Relaxed structures: Cmcm InPO4(011) on C2/c BiVO4(010)

1 cell of InPO4(011) on 2 of BiVO4(010), with [100] along [101]; the film is strained by −2.2% and −4.0% in the plane and +2.9% along its normal. The learned potential PET-MAD placed the film on the substrate, for up to three pairs of terminations. DFT then relaxed up to 6 Å on each side of the interface, with the rest of the substrate held and the rest of the film rigid, and the same atoms of each slab alone.

The interface (16 Bi, 14 In, 120 O, 14 P and 16 V atoms), relaxed in r2SCAN+rVV10:
180
Lattice="0.0016 5.1177 0 -10.2208 0 0 0 0 56" pbc="T T F"
O -8.204 1.145 7.296
O -3.094 1.145 7.296
O -9.704 3.979 7.301
O -4.593 3.979 7.301
V -8.945 0.001 8.238
V -3.835 0.001 8.238
Bi -6.38 2.563 8.272
Bi -1.269 2.563 8.272
O -5.145 0.831 9.144
O -0.035 0.831 9.144
O -7.614 4.291 9.124
O -2.504 4.291 9.124
O -7.636 1.801 10.084
O -2.525 1.801 10.084
O -5.131 3.321 10.076
O -0.02 3.321 10.076
V -8.942 2.558 10.979
V -3.831 2.558 10.979
Bi -6.384 5.117 10.981
Bi -1.274 5.117 10.981
O -9.627 1.327 11.925
O -4.517 1.327 11.925
O -8.261 3.794 11.919
O -3.151 3.794 11.919
O -7.1 1.288 13.027
O -1.99 1.288 13.027
O -5.674 3.829 13.027
O -0.564 3.829 13.027
Bi -8.943 0 13.944
Bi -3.833 0 13.944
V -6.387 2.559 13.949
V -1.277 2.559 13.949
O -5.11 1.835 14.865
O 0 1.835 14.865
O -7.664 3.282 14.865
O -2.554 3.282 14.865
O -7.665 0.724 15.903
O -2.555 0.724 15.903
O -5.109 4.394 15.903
O 0.001 4.394 15.903
V -6.388 0 16.819
V -1.278 0 16.819
Bi -8.942 2.559 16.824
Bi -3.832 2.559 16.824
O -5.675 1.271 17.741
O -0.565 1.271 17.741
O -7.099 3.847 17.741
O -1.989 3.847 17.741
O -8.23 1.271 18.809
O -3.12 1.271 18.809
O -9.655 3.847 18.809
O -4.544 3.847 18.809
V -8.943 0 19.731
V -3.833 0 19.731
Bi -6.387 2.559 19.726
Bi -1.277 2.559 19.726
O -5.11 0.724 20.647
O 0.001 0.724 20.647
O -7.665 4.394 20.647
O -2.554 4.394 20.647
O -7.665 1.835 21.685
O -2.555 1.835 21.685
O -5.109 3.282 21.685
O 0.001 3.282 21.685
Bi -6.388 0 22.606
Bi -1.278 0 22.606
V -8.942 2.559 22.602
V -3.832 2.559 22.602
O -9.655 1.288 23.523
O -4.545 1.288 23.523
O -8.229 3.83 23.523
O -3.119 3.83 23.523
O -7.128 1.283 24.628
O -1.964 1.279 24.572
O -5.695 3.817 24.604
O -0.573 3.904 24.557
V -1.208 2.558 25.426
Bi -8.902 0.056 25.468
V -6.353 2.548 25.541
Bi -3.86 0.005 25.579
O -10.058 1.939 26.259
O -5.063 1.829 26.377
O -2.436 3.161 26.462
O -7.617 3.316 26.479
O -2.647 0.445 27.477
O -5.091 4.379 27.497
O -7.56 0.779 27.574
O -10.192 4.625 27.769
Bi -8.815 2.635 28.291
Bi -3.298 2.61 28.5
V -6.339 5.019 28.466
V -1.298 0.241 28.552
O -1.107 1.937 28.648
O -7.073 3.712 29.291
O -5.586 0.937 29.627
O -2.231 4.195 29.63
O -0.31 0.4 30.488
O -8.212 1.194 30.52
O -2.963 1.661 30.624
O -9.953 2.861 30.669
P -9.606 1.445 31.14
In -6.404 1.408 31.482
In -1.264 3.956 31.557
P -3.212 1.496 32.094
O -4.665 1.499 32.529
O -2.571 0.19 32.643
O -9.748 1.323 32.63
O -2.495 2.673 32.821
O -7.256 0.15 33.041
O -7.269 2.776 32.955
O -5.132 4.028 33.136
O -0.043 3.946 33.318
P -6.563 4.003 33.619
In -3.387 4.036 34.24
In -8.471 1.484 34.25
P -0.227 4.004 34.804
O -6.816 3.946 35.106
O -1.647 4.002 35.336
O -9.747 0.146 35.388
O -9.724 2.778 35.441
O -4.372 0.21 35.693
O -4.341 2.7 35.705
O -2.233 1.429 35.805
O -7.24 1.41 35.936
P -3.655 1.444 36.317
In -0.475 1.447 36.867
In -5.586 4.002 36.867
P -7.517 1.438 37.417
O -3.887 1.44 37.803
O -8.938 1.436 37.923
O -6.796 0.208 38.043
O -6.839 2.7 38.022
O -1.406 0.125 38.353
O -1.389 2.75 38.358
O -9.497 3.985 38.468
O -4.331 3.988 38.584
P -0.698 4.003 38.971
In -2.631 1.443 39.52
In -7.739 4.006 39.52
P -4.561 3.997 40.07
O -0.93 3.999 40.457
O -5.981 3.995 40.577
O -3.884 0.142 40.675
O -3.84 2.767 40.696
O -8.655 0.191 41.011
O -8.67 2.684 41.006
O -6.543 1.426 41.122
O -1.377 1.429 41.237
P -7.964 1.444 41.624
In -4.784 1.447 42.174
In -9.896 4.002 42.174
P -1.606 1.438 42.724
O -8.197 1.44 43.11
O -3.033 1.43 43.232
O -0.912 0.196 43.367
O -0.931 2.696 43.353
O -5.698 0.153 43.649
O -5.728 2.794 43.577
O -3.583 3.999 43.802
O -8.633 3.976 43.854
P -5.024 4.008 44.243
In -6.899 1.495 44.803
In -1.877 4.012 44.922
P -8.882 4.023 45.331
O -5.309 3.949 45.715
O -8.219 0.186 45.893
O -0.068 3.983 45.879
O -8.131 2.828 45.985
O -2.724 0.191 46.517
O -2.725 2.707 46.487
O -5.83 1.377 46.575
O -0.618 1.435 46.832
P -2.121 1.459 47.249
In -8.961 1.474 47.394
In -4.196 4.003 47.497
P -5.91 1.426 48.105
O -7.414 1.344 48.616
O -5.333 2.73 48.626
O -5.169 0.237 48.691
O -2.401 1.496 48.69

The strained slab of Cmcm InPO4(011) alone (14 In, 56 O and 14 P atoms), relaxed in r2SCAN+rVV10:
84
Lattice="0.0016 5.1177 0 -10.2208 0 0 0 0 32" pbc="T T F"
O -10.17 0.347 6.763
O -7.752 1.045 7.114
O -9.516 2.781 7.077
P -9.25 1.34 7.48
O -2.058 2.264 7.654
O -4.371 1.33 7.786
In -0.789 3.957 7.889
In -6.256 1.758 8.267
P -2.995 1.451 8.522
O -2.498 5.085 8.777
O -9.489 1.115 8.997
O -7.457 3.131 9.428
O -5.173 3.881 9.599
O -6.901 0.504 9.866
O -3.167 2.045 9.909
O -0.095 3.714 9.861
P -6.555 4.154 10.204
In -3.384 3.987 10.678
In -8.549 1.669 10.751
P -0.269 4.021 11.326
O -6.806 3.913 11.664
O -9.825 0.23 11.768
O -1.697 4.046 11.82
O -9.733 2.881 12.076
O -4.349 0.196 12.203
O -4.357 2.7 12.277
O -2.224 1.451 12.398
O -7.315 1.401 12.471
P -3.659 1.439 12.864
In -0.479 1.442 13.414
In -5.59 3.997 13.414
P -7.521 1.433 13.964
O -3.891 1.435 14.35
O -8.942 1.431 14.47
O -6.801 0.203 14.589
O -6.843 2.695 14.568
O -1.41 0.12 14.899
O -1.393 2.745 14.904
O -9.502 3.98 15.015
O -4.336 3.983 15.131
P -0.703 3.998 15.517
In -2.636 1.438 16.067
In -7.743 4.001 16.067
P -4.565 3.992 16.617
O -0.935 3.994 17.003
O -5.986 3.99 17.123
O -3.889 0.137 17.222
O -3.844 2.762 17.242
O -8.659 0.186 17.557
O -8.675 2.679 17.552
O -6.547 1.421 17.668
O -1.381 1.424 17.784
P -7.968 1.439 18.17
In -4.789 1.442 18.72
In -9.9 3.997 18.72
P -1.61 1.433 19.27
O -8.201 1.435 19.656
O -3.037 1.425 19.778
O -0.917 0.191 19.914
O -0.935 2.691 19.899
O -5.732 2.789 20.123
O -5.702 0.148 20.196
O -3.587 3.994 20.349
O -8.637 3.971 20.401
P -5.029 4.003 20.789
In -6.903 1.49 21.35
In -1.881 4.007 21.468
P -8.886 4.018 21.877
O -5.314 3.944 22.261
O -8.223 0.181 22.439
O -0.072 3.978 22.426
O -8.135 2.823 22.531
O -2.729 2.702 23.033
O -2.728 0.186 23.063
O -5.834 1.371 23.122
O -0.623 1.43 23.378
P -2.126 1.454 23.796
In -8.966 1.469 23.94
In -4.2 3.998 24.044
P -5.914 1.421 24.651
O -5.173 0.232 25.237
O -7.418 1.339 25.163
O -2.405 1.491 25.236
O -5.337 2.725 25.173

The interface (16 Bi, 14 In, 120 O, 14 P and 16 V atoms), relaxed in r2SCAN+rVV10:
180
Lattice="0.0016 5.1177 0 -10.2208 0 0 0 0 56" pbc="T T F"
O -7.815 1.825 7.247
O -2.704 1.825 7.247
O -10.098 3.327 7.276
O -4.987 3.327 7.276
V -8.946 2.559 8.202
V -3.836 2.559 8.202
Bi -6.378 5.098 8.233
Bi -1.267 5.098 8.233
O -9.769 1.229 9.088
O -4.659 1.229 9.088
O -8.11 3.873 9.099
O -3 3.873 9.099
O -7.146 1.259 10.045
O -2.036 1.259 10.045
O -5.629 3.86 10.046
O -0.518 3.86 10.046
Bi -8.941 0.001 10.948
Bi -3.83 0.001 10.948
V -6.391 2.558 10.944
V -1.28 2.558 10.944
O -5.153 1.871 11.884
O -0.042 1.871 11.884
O -7.624 3.245 11.889
O -2.513 3.245 11.889
O -7.665 0.724 12.976
O -2.555 0.724 12.976
O -5.109 4.394 12.976
O 0.001 4.394 12.976
V -6.388 0 13.892
V -1.278 0 13.892
Bi -8.942 2.559 13.897
Bi -3.832 2.559 13.897
O -5.675 1.271 14.814
O -0.565 1.271 14.814
O -7.099 3.847 14.814
O -1.989 3.847 14.814
O -8.23 1.271 15.882
O -3.12 1.271 15.882
O -9.655 3.847 15.882
O -4.544 3.847 15.882
V -8.943 0 16.804
V -3.833 0 16.804
Bi -6.387 2.559 16.799
Bi -1.277 2.559 16.799
O -5.11 0.724 17.72
O 0.001 0.724 17.72
O -7.665 4.394 17.72
O -2.554 4.394 17.72
O -7.665 1.835 18.758
O -2.555 1.835 18.758
O -5.109 3.282 18.758
O 0.001 3.282 18.758
Bi -6.388 0 19.679
Bi -1.278 0 19.679
V -8.942 2.559 19.674
V -3.832 2.559 19.674
O -9.655 1.288 20.596
O -4.545 1.288 20.596
O -8.229 3.83 20.596
O -3.119 3.83 20.596
O -7.1 1.288 21.664
O -1.99 1.288 21.664
O -5.674 3.829 21.664
O -0.564 3.829 21.664
Bi -8.943 0 22.581
Bi -3.833 0 22.581
V -6.387 2.559 22.586
V -1.277 2.559 22.586
O -5.11 1.835 23.502
O 0 1.835 23.502
O -7.664 3.282 23.502
O -2.554 3.282 23.502
O -10.124 4.387 24.518
O -5.193 4.411 24.495
O -7.702 0.743 24.58
O -2.529 0.667 24.56
Bi -8.873 2.583 25.434
V -1.217 5.098 25.414
V -6.397 0.028 25.493
Bi -3.887 2.622 25.486
O -5.772 1.382 26.329
O -1.873 3.74 26.281
O -0.575 1.235 26.359
O -7.167 3.918 26.437
O -4.496 4.178 27.05
O -3.344 1.644 27.63
O -9.783 4.102 27.694
O -8.172 1.429 27.838
Bi -1.367 2.704 28.226
V -3.889 0.079 28.264
Bi -6.419 2.583 28.508
V -8.902 0.052 28.694
O -2.476 4.456 28.814
O -5.284 0.236 29.276
O -7.728 4.21 29.401
O -9.948 0.706 29.897
O -6.978 1.881 30.53
O -4.267 3.109 30.513
O -1.752 2.659 30.744
O -3.34 0.796 30.837
P -3.197 2.261 31.223
In -5.028 4.859 31.473
In -0.136 1.663 31.69
P -7.124 2.188 32.002
O -8.572 2.267 32.446
O -6.484 3.53 32.457
O -6.412 1.015 32.741
O -3.379 2.446 32.712
O -1.245 0.449 33.023
O -9.158 4.831 33.197
O -0.74 3.097 33.315
O -4.025 4.887 33.371
P -0.327 4.511 33.748
In -7.343 4.749 34.186
In -2.243 1.927 34.34
P -4.218 4.666 34.84
O -0.565 4.703 35.223
O -5.655 4.639 35.325
O -3.526 3.38 35.364
O -3.49 0.718 35.579
O -8.303 0.911 35.737
O -8.266 3.404 35.732
O -6.166 2.104 35.868
O -0.982 2.131 35.989
P -7.59 2.147 36.372
In -4.41 2.151 36.922
In -9.522 4.705 36.922
P -1.232 2.141 37.472
O -7.822 2.144 37.858
O -2.653 2.14 37.978
O -0.511 0.912 38.097
O -0.554 3.404 38.077
O -5.341 0.829 38.407
O -5.325 3.453 38.412
O -3.212 4.688 38.523
O -8.267 4.692 38.639
P -4.634 4.706 39.025
In -6.567 2.146 39.575
In -1.454 4.71 39.575
P -8.496 4.7 40.125
O -4.866 4.702 40.511
O -9.917 4.699 40.632
O -7.82 0.845 40.73
O -7.776 3.471 40.751
O -2.37 0.894 41.065
O -2.385 3.388 41.061
O -0.257 2.129 41.176
O -5.312 2.133 41.292
P -1.679 2.147 41.678
In -8.72 2.151 42.228
In -3.611 4.705 42.228
P -5.541 2.141 42.778
O -1.911 2.144 43.165
O -6.968 2.133 43.286
O -4.848 0.899 43.422
O -4.866 3.4 43.407
O -9.664 3.498 43.632
O -9.634 0.857 43.704
O -7.518 4.702 43.857
O -2.348 4.68 43.909
P -8.96 4.711 44.297
In -0.614 2.198 44.858
In -5.812 4.716 44.977
P -2.597 4.727 45.385
O -9.245 4.652 45.77
O -1.934 0.889 45.948
O -4.003 4.687 45.934
O -1.846 3.531 46.04
O -6.66 3.41 46.541
O -6.659 0.894 46.572
O -9.765 2.08 46.63
O -4.554 2.139 46.887
P -6.057 2.163 47.304
In -2.676 2.177 47.448
In -8.131 4.706 47.552
P -9.845 2.13 48.16
O -9.105 0.941 48.746
O -1.129 2.047 48.671
O -6.336 2.199 48.745
O -9.268 3.433 48.681
